Relaxed surfaces of TiFe5Si2 (P4/mmm)

Miller indices refer to the conventional cell with roughly a = 4.0 Å, c = 5.7 Å. A slab's termination, or an adsorbate's site, needn't be the most stable one. Unless it was free, the lattice is the bulk crystal's, which may come from another functional.

A (100) slab (15 Fe, 6 Si and 3 Ti atoms, net moment 21.3 μB), relaxed in r2SCAN with the first 8 atoms held:
24
Lattice="3.9474 0 0 0 5.6098 0 0 0 24.5685" pbc="T T F"
Ti 0 0 11.297
Fe 1.974 1.434 11.297
Si 0 2.805 11.297
Fe 1.974 4.176 11.297
Si 1.974 0 13.271
Fe 0 1.434 13.271
Fe 1.974 2.805 13.271
Fe 0 4.176 13.271
Ti 0 0 7.159
Si 0 2.805 7.272
Fe 1.974 1.511 7.395
Fe 1.974 4.099 7.395
Fe 0 1.406 9.24
Fe 0 4.203 9.24
Si 1.974 0 9.335
Fe 1.974 2.805 9.362
Fe 1.974 1.441 15.244
Si 0 2.805 15.243
Fe 1.974 4.168 15.244
Ti 0 0 15.281
Si 1.974 0 17.214
Fe 1.974 2.805 17.183
Fe 0 1.413 17.425
Fe 0 4.196 17.425

A (112) slab (30 Fe, 12 Si and 6 Ti atoms, net moment 40.9 μB), relaxed in r2SCAN:
48
Lattice="5.5825 0 0 0 7.9142 0 0 0 24.6372" pbc="T T F"
Ti 0 3.98 7.197
Fe 0 0.001 7.31
Si 2.791 0.024 7.33
Fe 1.429 1.979 7.304
Fe 4.154 1.979 7.304
Si 2.791 3.96 7.37
Fe 1.471 5.959 7.374
Fe 4.112 5.959 7.374
Fe 1.363 4.003 9.316
Fe 4.22 4.003 9.316
Fe 1.392 7.901 9.293
Fe 4.19 7.901 9.293
Si 0 2.006 9.353
Ti 2.791 1.996 9.355
Fe 2.791 5.949 9.373
Si 0 5.951 9.362
Ti 0 0.037 11.323
Si 2.791 0.027 11.33
Fe 0 3.984 11.304
Si 2.791 3.997 11.325
Fe 1.382 5.942 11.325
Fe 4.2 5.942 11.325
Fe 1.401 2.037 11.353
Fe 4.182 2.037 11.353
Fe 1.409 0.08 13.312
Fe 4.174 0.08 13.312
Si 0 2.026 13.312
Fe 2.791 2.038 13.333
Fe 1.391 3.985 13.284
Fe 4.192 3.985 13.284
Si 0 5.996 13.307
Ti 2.791 5.986 13.314
Fe 0 0.074 15.264
Si 2.791 0.071 15.275
Fe 1.429 2.02 15.321
Fe 4.154 2.02 15.321
Ti 0 4.026 15.282
Si 2.791 4.016 15.284
Fe 1.399 6.036 15.344
Fe 4.184 6.036 15.344
Fe 1.32 0.064 17.264
Fe 4.262 0.064 17.264
Si 0 2.063 17.267
Fe 1.362 4.043 17.333
Fe 4.22 4.043 17.333
Si 0 5.998 17.308
Fe 2.791 6.022 17.327
Ti 2.791 2.043 17.44

A (001) slab (10 Fe, 4 Si and 2 Ti atoms, net moment 15.8 μB), relaxed in r2SCAN with the first 8 atoms held:
16
Lattice="3.9474 0 0 0 3.9474 0 0 0 24.4855" pbc="T T F"
Fe 1.974 0 10.092
Fe 0 1.974 10.092
Ti 0 0 11.526
Si 1.974 1.974 11.526
Fe 1.974 0 12.96
Fe 0 1.974 12.96
Si 0 0 14.331
Fe 1.974 1.974 14.331
Fe 1.974 0 7.176
Fe 0 1.974 7.176
Fe 1.974 1.974 8.673
Si 0 0 8.763
Fe 1.974 0 15.764
Fe 0 1.974 15.764
Si 1.974 1.974 17.079
Ti 0 0 17.261

A (101) slab (20 Fe, 8 Si and 4 Ti atoms, net moment 25.9 μB), relaxed in r2SCAN with the first 12 atoms held:
32
Lattice="3.9474 0 0 0 6.8594 0 0 0 26.8242" pbc="T T F"
Fe 0 0.008 11.367
Fe 1.974 3.489 11.404
Si 1.974 1.18 12.192
Si 0 4.61 12.192
Fe 0 2.353 13.018
Fe 1.974 5.731 12.981
Ti 0 0.045 13.807
Fe 1.974 3.474 13.807
Fe 1.974 1.217 14.632
Fe 0 4.595 14.595
Si 0 2.338 15.421
Si 1.974 5.768 15.421
Ti 0 4.645 7.25
Fe 1.974 1.088 7.387
Fe 0 2.306 8.096
Fe 1.974 5.721 8.221
Si 0 0.047 8.937
Si 1.974 3.415 8.95
Fe 1.974 1.113 9.727
Fe 0 4.635 9.655
Ti 0 2.316 10.574
Fe 1.974 5.721 10.572
Fe 1.974 3.461 16.2
Fe 0 0.093 16.279
Fe 1.974 1.238 17.049
Ti 0 4.622 17.027
Fe 1.974 5.804 17.93
Fe 0 2.288 18.147
Si 1.974 3.554 18.578
Si 0 6.794 18.662
Fe 1.974 1.198 19.362
Fe 0 4.492 19.453

A (113) slab (35 Fe, 14 Si and 7 Ti atoms, net moment 51.4 μB), relaxed in r2SCAN with the first 20 atoms held:
56
Lattice="5.5825 0 0 2.7912 10.0791 0 0 0 25.1601" pbc="T T F"
Fe 4.187 7.399 10.872
Fe 6.978 7.399 10.872
Fe 2.791 9.321 11.234
Si 5.582 9.321 11.234
Fe 1.396 1.165 11.596
Fe 4.187 1.165 11.596
Si 2.791 3.122 12.011
Ti 5.582 3.122 12.011
Fe 4.187 5.08 12.425
Fe 6.978 5.08 12.425
Si 2.791 7.002 12.787
Fe 5.582 7.002 12.787
Fe 4.187 8.925 13.149
Fe 6.978 8.925 13.149
Ti 2.791 0.803 13.564
Si 5.582 0.803 13.564
Fe 1.396 2.761 13.979
Fe 4.187 2.761 13.979
Fe 2.791 4.683 14.341
Si 5.582 4.683 14.341
Ti 2.791 9.911 7.312
Si 2.791 0.024 7.405
Fe 1.398 1.915 7.66
Fe 4.185 1.915 7.66
Si 2.791 3.813 8.135
Fe 5.582 3.851 8.119
Fe 4.129 5.774 8.431
Fe 7.036 5.774 8.431
Ti 5.582 7.752 8.749
Si 2.791 7.713 8.996
Fe 4.143 9.698 9.274
Fe 7.021 9.698 9.274
Fe 2.791 1.534 9.638
Si 5.582 1.547 9.678
Fe 1.388 3.455 10.029
Fe 4.195 3.455 10.029
Si 5.582 5.453 10.438
Ti 2.791 5.41 10.457
Fe 4.215 6.598 14.769
Fe 6.95 6.598 14.769
Ti 2.791 8.58 15.122
Si 5.582 8.571 15.098
Fe 1.402 0.459 15.598
Fe 4.181 0.459 15.598
Si 2.791 2.372 15.804
Fe 5.582 2.412 15.913
Fe 1.477 4.297 16.411
Fe 4.106 4.297 16.411
Si 2.791 6.34 16.727
Ti 5.582 6.306 16.812
Fe 4.146 8.386 17.184
Fe 7.019 8.386 17.184
Fe 2.791 0.236 17.556
Si 5.582 0.314 17.564
Fe 1.445 2.303 17.84
Fe 4.137 2.303 17.84

A (113) slab (70 Fe, 28 Si and 14 Ti atoms, net moment 102.6 μB), relaxed in r2SCAN:
112
Lattice="5.5825 0 0 0 20.1583 0 0 0 25.5747" pbc="T T F"
Ti 0 19.961 7.279
Si 2.791 20.15 7.371
Fe 1.396 1.888 7.618
Fe 4.187 1.888 7.618
Fe 1.437 11.741 7.794
Fe 4.146 11.741 7.794
Fe 0 3.828 8.069
Si 2.791 3.785 8.078
Si 0 13.732 8.119
Fe 2.791 13.806 8.118
Fe 1.452 5.747 8.393
Fe 4.131 5.747 8.393
Fe 1.337 15.742 8.406
Fe 4.245 15.742 8.406
Ti 0 7.733 8.749
Ti 2.791 17.781 8.708
Si 2.791 7.713 8.88
Si 0 17.736 8.958
Fe 1.469 9.721 9.182
Fe 4.113 9.721 9.182
Fe 1.353 19.734 9.233
Fe 4.23 19.734 9.233
Si 0 1.517 9.63
Fe 2.791 1.509 9.595
Fe 0 11.583 9.723
Si 2.791 11.622 9.826
Fe 1.389 3.448 9.982
Fe 4.194 3.448 9.982
Fe 1.402 13.512 10.057
Fe 4.181 13.512 10.057
Si 0 5.429 10.441
Ti 2.791 5.418 10.437
Ti 0 15.466 10.467
Si 2.791 15.49 10.452
Fe 1.36 7.4 10.809
Fe 4.222 7.4 10.809
Fe 1.431 17.444 10.82
Fe 4.152 17.444 10.82
Si 0 9.33 11.233
Fe 2.791 9.282 11.218
Fe 0 19.352 11.184
Si 2.791 19.378 11.199
Fe 1.386 1.134 11.547
Fe 4.196 1.134 11.547
Fe 1.404 11.218 11.66
Fe 4.178 11.218 11.66
Ti 0 3.114 11.964
Si 2.791 3.108 11.964
Si 0 13.194 12.069
Ti 2.791 13.202 12.07
Fe 1.394 5.085 12.412
Fe 4.189 5.085 12.412
Fe 1.396 15.163 12.454
Fe 4.187 15.163 12.454
Fe 0 7.002 12.787
Si 2.791 7.002 12.787
Si 0 17.081 12.787
Fe 2.791 17.081 12.787
Fe 1.396 19 13.121
Fe 4.187 19 13.121
Fe 1.394 8.92 13.163
Fe 4.189 8.92 13.163
Si 0 0.81 13.505
Ti 2.791 0.803 13.505
Ti 0 10.891 13.611
Si 2.791 10.897 13.611
Fe 1.404 2.787 13.915
Fe 4.178 2.787 13.915
Fe 1.386 12.871 14.028
Fe 4.196 12.871 14.028
Si 0 4.674 14.342
Fe 2.791 4.723 14.357
Fe 0 14.811 14.39
Si 2.791 14.785 14.376
Fe 1.36 6.604 14.766
Fe 4.222 6.604 14.766
Fe 1.431 16.719 14.755
Fe 4.152 16.719 14.755
Si 0 8.575 15.133
Ti 2.791 8.587 15.138
Ti 0 18.697 15.108
Si 2.791 18.673 15.122
Fe 1.402 0.492 15.518
Fe 4.181 0.492 15.518
Fe 1.389 10.557 15.593
Fe 4.194 10.557 15.593
Si 2.791 2.383 15.748
Fe 0 2.422 15.852
Si 0 12.488 15.945
Fe 2.791 12.496 15.98
Fe 1.353 14.429 16.342
Fe 4.23 14.429 16.342
Fe 1.469 4.284 16.393
Fe 4.113 4.284 16.393
Si 0 16.427 16.617
Si 2.791 6.292 16.695
Ti 0 6.272 16.826
Ti 2.791 16.382 16.866
Fe 1.452 8.257 17.182
Fe 4.131 8.257 17.182
Fe 1.337 18.421 17.169
Fe 4.245 18.421 17.169
Fe 2.791 0.198 17.457
Si 0 0.273 17.456
Fe 0 10.177 17.506
Si 2.791 10.22 17.497
Fe 1.437 2.264 17.781
Fe 4.146 2.264 17.781
Fe 1.396 12.117 17.956
Fe 4.187 12.117 17.956
Si 2.791 14.013 18.204
Ti 0 14.202 18.296
